Relaxed structures: Fm-3m SrF2(110) on Cmcm Sr3Sn2O7(100)

4 cells of SrF2(110) on 3 of Sr3Sn2O7(100), with [001] along [010]; the film is strained by +4.9% and +0.3% in the plane and −2.2% along its normal. The learned potential PET-MAD placed the film on the substrate, for up to three pairs of terminations. DFT then relaxed up to 6 Å on each side of the interface, with the rest of the substrate held and the rest of the film rigid, and the same atoms of each slab alone.

The interface (72 F, 84 O, 24 Sn and 72 Sr atoms), relaxed in r2SCAN+rVV10:
252
Lattice="0 5.7909 0 -17.1273 0 0 0 0 50.4" pbc="T T F"
O -15.689 1.78 6.962
O -9.98 1.78 6.962
O -4.271 1.78 6.962
O -12.857 4.007 6.962
O -7.148 4.007 6.962
O -1.439 4.007 6.962
Sr -12.856 1.554 7.182
Sr -7.147 1.554 7.182
Sr -1.438 1.554 7.182
Sr -15.697 4.234 7.183
Sr -9.988 4.234 7.183
Sr -4.279 4.234 7.183
O -11.426 0.005 8.706
O -5.717 0.005 8.706
O -0.008 0.005 8.706
O -14.282 5.782 8.719
O -8.573 5.782 8.719
O -2.864 5.782 8.719
Sn -15.701 1.437 8.96
Sn -9.992 1.437 8.96
Sn -4.283 1.437 8.96
Sn -12.845 4.35 8.961
Sn -7.136 4.35 8.961
Sn -1.427 4.35 8.961
O -17.122 2.9 9.27
O -14.267 2.887 9.278
O -11.413 2.9 9.27
O -8.558 2.887 9.278
O -5.704 2.9 9.27
O -2.849 2.887 9.278
O -15.706 1.052 10.98
O -9.997 1.052 10.98
O -4.288 1.052 10.98
Sr -12.846 1.466 10.99
Sr -7.137 1.466 10.99
Sr -1.428 1.466 10.99
Sr -15.696 4.325 10.989
Sr -9.987 4.325 10.989
Sr -4.278 4.325 10.989
O -12.845 4.738 10.979
O -7.136 4.738 10.979
O -1.427 4.738 10.979
O -14.273 2.896 12.7
O -11.418 2.896 12.7
O -8.564 2.896 12.7
O -5.709 2.896 12.7
O -2.854 2.896 12.7
O 0 2.896 12.7
Sn -15.7 1.442 12.996
Sn -9.991 1.442 12.996
Sn -4.282 1.442 12.996
Sn -12.845 4.349 12.996
Sn -7.136 4.349 12.996
Sn -1.427 4.349 12.996
O -14.273 0 13.238
O -11.418 0 13.238
O -8.564 0 13.238
O -5.709 0 13.238
O -2.854 0 13.238
O 0 0 13.238
Sr -12.845 1.51 14.811
Sr -7.136 1.51 14.811
Sr -1.427 1.51 14.811
Sr -15.7 4.281 14.811
Sr -9.991 4.281 14.811
Sr -4.282 4.281 14.811
O -15.7 1.758 15.022
O -9.991 1.758 15.022
O -4.282 1.758 15.022
O -12.845 4.033 15.022
O -7.136 4.033 15.022
O -1.427 4.033 15.022
O -12.845 1.137 17.194
O -7.136 1.137 17.194
O -1.427 1.137 17.194
O -15.7 4.654 17.194
O -9.991 4.654 17.194
O -4.282 4.654 17.194
Sr -15.7 1.386 17.406
Sr -9.991 1.386 17.406
Sr -4.282 1.386 17.406
Sr -12.845 4.405 17.406
Sr -7.136 4.405 17.406
Sr -1.427 4.405 17.406
O -14.273 2.896 18.979
O -11.418 2.896 18.979
O -8.564 2.896 18.979
O -5.709 2.896 18.979
O -2.854 2.896 18.979
O 0 2.896 18.979
Sn -12.845 1.453 19.221
Sn -7.136 1.453 19.221
Sn -1.427 1.453 19.221
Sn -15.7 4.338 19.221
Sn -9.991 4.338 19.221
Sn -4.282 4.338 19.221
O -14.273 0 19.516
O -11.418 0 19.516
O -8.564 0 19.516
O -5.709 0 19.516
O -2.854 0 19.516
O 0 0 19.516
Sr -15.652 1.454 21.205
Sr -4.211 1.455 21.182
O -12.859 1.845 21.221
O -4.296 3.947 21.221
Sr -12.774 4.336 21.182
Sr -7.089 4.338 21.205
Sr -9.937 1.442 21.259
O -7.278 1.822 21.253
O -1.453 1.823 21.255
O -15.842 3.969 21.253
O -10.017 3.969 21.256
Sr -1.373 4.349 21.259
O -5.552 0.182 22.802
O -14.116 5.61 22.802
O -16.936 0.234 23.003
O -11.302 0.151 23.009
O -8.372 5.558 23.003
O -2.738 5.642 23.009
Sn -12.931 1.426 23.218
Sn -4.367 4.366 23.218
Sn -7.148 1.401 23.293
Sn -1.445 1.43 23.27
Sn -15.712 4.391 23.292
Sn -10.009 4.363 23.27
O -14.496 2.73 23.411
O -5.932 3.062 23.411
O -3.02 2.771 23.453
O -11.584 3.022 23.454
O -8.775 2.677 23.611
O -0.211 3.115 23.611
Sr -4.336 1.421 24.953
Sr -12.9 4.372 24.953
Sr -15.922 1.498 25.077
Sr -7.358 4.294 25.077
O -12.986 1.144 25.234
Sr -10.367 1.617 25.202
Sr -1.803 4.177 25.201
O -4.422 4.649 25.234
O -6.765 0.974 25.261
O -1.443 1.047 25.288
O -10.006 4.745 25.288
O -15.329 4.818 25.261
F -8.973 1.897 27.201
F -0.41 3.898 27.202
F -3.659 1.555 27.403
F -12.222 4.241 27.404
Sr -13.953 0.214 27.494
Sr -5.39 5.582 27.493
F -16.171 1.263 27.558
F -7.608 4.532 27.558
Sr -1.362 0.349 27.654
F -11.784 1.201 27.715
F -3.221 4.596 27.715
Sr -9.925 5.446 27.654
F -5.795 1.337 29.332
F -14.358 4.459 29.332
Sr -7.847 2.757 29.379
Sr -16.411 3.04 29.379
F -14.163 1.601 29.481
Sr -12.019 2.813 29.485
Sr -3.455 2.984 29.485
F -5.599 4.195 29.482
F -9.868 1.306 29.624
F -1.37 1.671 29.603
F -9.934 4.126 29.603
F -1.304 4.49 29.624
F -3.564 1.444 31.44
F -16.347 1.483 31.42
F -7.784 4.314 31.42
F -12.128 4.353 31.44
Sr -14.244 0.025 31.456
Sr -1.361 0.054 31.537
F -12.079 1.386 31.505
F -7.768 1.387 31.497
F -16.332 4.41 31.497
F -3.516 4.41 31.505
Sr -9.924 5.742 31.537
Sr -5.68 5.771 31.456
F -14.223 1.48 33.474
F -9.941 1.48 33.474
F -5.659 1.48 33.474
F -1.377 1.48 33.474
Sr -16.363 2.899 33.474
Sr -12.082 2.899 33.474
Sr -7.8 2.899 33.474
Sr -3.518 2.899 33.474
F -14.223 4.317 33.474
F -9.941 4.317 33.474
F -5.659 4.317 33.474
F -1.377 4.317 33.474
Sr -14.222 0.003 35.471
Sr -9.941 0.003 35.471
Sr -5.659 0.003 35.471
Sr -1.377 0.003 35.471
F -16.364 1.422 35.471
F -12.082 1.422 35.471
F -7.8 1.422 35.471
F -3.518 1.422 35.471
F -16.363 4.375 35.471
F -12.082 4.375 35.471
F -7.8 4.375 35.471
F -3.518 4.375 35.471
F -14.223 1.48 37.468
F -9.941 1.48 37.468
F -5.659 1.48 37.468
F -1.377 1.48 37.468
Sr -16.363 2.899 37.468
Sr -12.082 2.899 37.468
Sr -7.8 2.899 37.468
Sr -3.518 2.899 37.468
F -14.223 4.317 37.468
F -9.941 4.317 37.468
F -5.659 4.317 37.468
F -1.377 4.317 37.468
Sr -14.224 0.003 39.441
Sr -9.942 0.003 39.441
Sr -5.66 0.003 39.441
Sr -1.378 0.003 39.441
F -16.364 1.422 39.479
F -12.082 1.422 39.479
F -7.8 1.422 39.479
F -3.518 1.422 39.479
F -16.363 4.374 39.48
F -12.081 4.374 39.48
F -7.8 4.374 39.48
F -3.518 4.374 39.48
F -14.222 1.488 41.438
F -9.94 1.488 41.438
F -5.659 1.488 41.438
F -1.377 1.488 41.438
F -14.223 4.31 41.44
F -9.941 4.31 41.44
F -5.659 4.31 41.44
F -1.377 4.31 41.44
Sr -16.365 2.9 41.53
Sr -12.084 2.9 41.53
Sr -7.802 2.9 41.53
Sr -3.52 2.9 41.53
Sr -14.223 0.003 43.298
Sr -9.941 0.003 43.298
Sr -5.659 0.003 43.298
Sr -1.377 0.003 43.298
F -16.362 1.324 43.413
F -12.08 1.324 43.413
F -7.798 1.324 43.413
F -3.517 1.324 43.413
F -16.361 4.472 43.42
F -12.08 4.472 43.42
F -7.798 4.472 43.42
F -3.516 4.472 43.42

The strained slab of Fm-3m SrF2(110) alone (72 F and 36 Sr atoms), relaxed in r2SCAN+rVV10:
108
Lattice="0 5.7909 0 -17.1273 0 0 0 0 30.24" pbc="T T F"
F -16.361 1.325 7.177
F -12.079 1.325 7.177
F -7.797 1.325 7.177
F -3.515 1.325 7.177
F -16.36 4.474 7.172
F -12.078 4.474 7.172
F -7.796 4.474 7.172
F -3.514 4.474 7.172
Sr -14.221 0.005 7.293
Sr -9.939 0.005 7.293
Sr -5.657 0.005 7.293
Sr -1.375 0.005 7.293
Sr -16.363 2.901 9.061
Sr -12.082 2.901 9.061
Sr -7.8 2.901 9.061
Sr -3.518 2.901 9.061
F -14.221 1.489 9.153
F -9.939 1.489 9.153
F -5.657 1.489 9.153
F -1.375 1.489 9.153
F -14.221 4.311 9.152
F -9.939 4.311 9.152
F -5.657 4.311 9.152
F -1.376 4.311 9.152
Sr -14.222 0.004 11.149
Sr -9.94 0.004 11.149
Sr -5.658 0.004 11.149
Sr -1.376 0.004 11.149
F -16.362 1.423 11.113
F -12.08 1.423 11.113
F -7.798 1.423 11.113
F -3.516 1.423 11.113
F -16.361 4.376 11.112
F -12.079 4.376 11.112
F -7.797 4.376 11.112
F -3.516 4.376 11.112
F -14.221 1.481 13.122
F -9.939 1.481 13.122
F -5.657 1.481 13.122
F -1.375 1.481 13.122
Sr -16.362 2.9 13.123
Sr -12.08 2.9 13.123
Sr -7.798 2.9 13.123
Sr -3.516 2.9 13.123
F -14.221 4.319 13.123
F -9.939 4.319 13.123
F -5.658 4.319 13.123
F -1.376 4.319 13.123
Sr -14.221 0.004 15.12
Sr -9.939 0.004 15.12
Sr -5.657 0.004 15.12
Sr -1.375 0.004 15.12
F -16.362 1.423 15.12
F -12.08 1.423 15.12
F -7.798 1.423 15.12
F -3.517 1.423 15.12
F -16.362 4.377 15.12
F -12.08 4.377 15.12
F -7.798 4.377 15.12
F -3.516 4.377 15.12
F -14.221 1.481 17.117
F -9.939 1.481 17.117
F -5.657 1.481 17.117
F -1.375 1.481 17.117
Sr -16.362 2.9 17.117
Sr -12.08 2.9 17.117
Sr -7.798 2.9 17.117
Sr -3.516 2.9 17.117
F -14.221 4.319 17.117
F -9.939 4.319 17.117
F -5.658 4.319 17.117
F -1.376 4.319 17.117
Sr -14.222 0.005 19.09
Sr -9.941 0.005 19.09
Sr -5.659 0.005 19.09
Sr -1.377 0.005 19.09
F -16.362 1.423 19.128
F -12.08 1.423 19.128
F -7.798 1.423 19.128
F -3.517 1.423 19.128
F -16.362 4.375 19.128
F -12.08 4.375 19.128
F -7.798 4.375 19.128
F -3.516 4.375 19.128
F -14.221 1.489 21.087
F -9.939 1.489 21.087
F -5.657 1.489 21.087
F -1.375 1.489 21.087
F -14.221 4.311 21.088
F -9.939 4.311 21.088
F -5.657 4.311 21.088
F -1.376 4.311 21.088
Sr -16.364 2.901 21.178
Sr -12.082 2.901 21.178
Sr -7.8 2.901 21.178
Sr -3.518 2.901 21.178
Sr -14.221 0.004 22.946
Sr -9.94 0.004 22.946
Sr -5.658 0.004 22.946
Sr -1.376 0.004 22.946
F -16.36 1.325 23.062
F -12.079 1.325 23.062
F -7.797 1.325 23.062
F -3.515 1.325 23.062
F -16.36 4.473 23.068
F -12.078 4.473 23.068
F -7.796 4.473 23.068
F -3.514 4.473 23.068
